Relaxed crystal structures

Ba2Bi3 (Immm), relaxed in PBEsol:
{"group": "Immm", "cell": {"a": 4.775, "b": 7.806, "c": 10.07}, "sites": [["Ba", "4i", 0, 0, 0.278], ["Bi", "2b", 0, 0.5, 0.5], ["Bi", "4g", 0, 0.2942, 0]]}
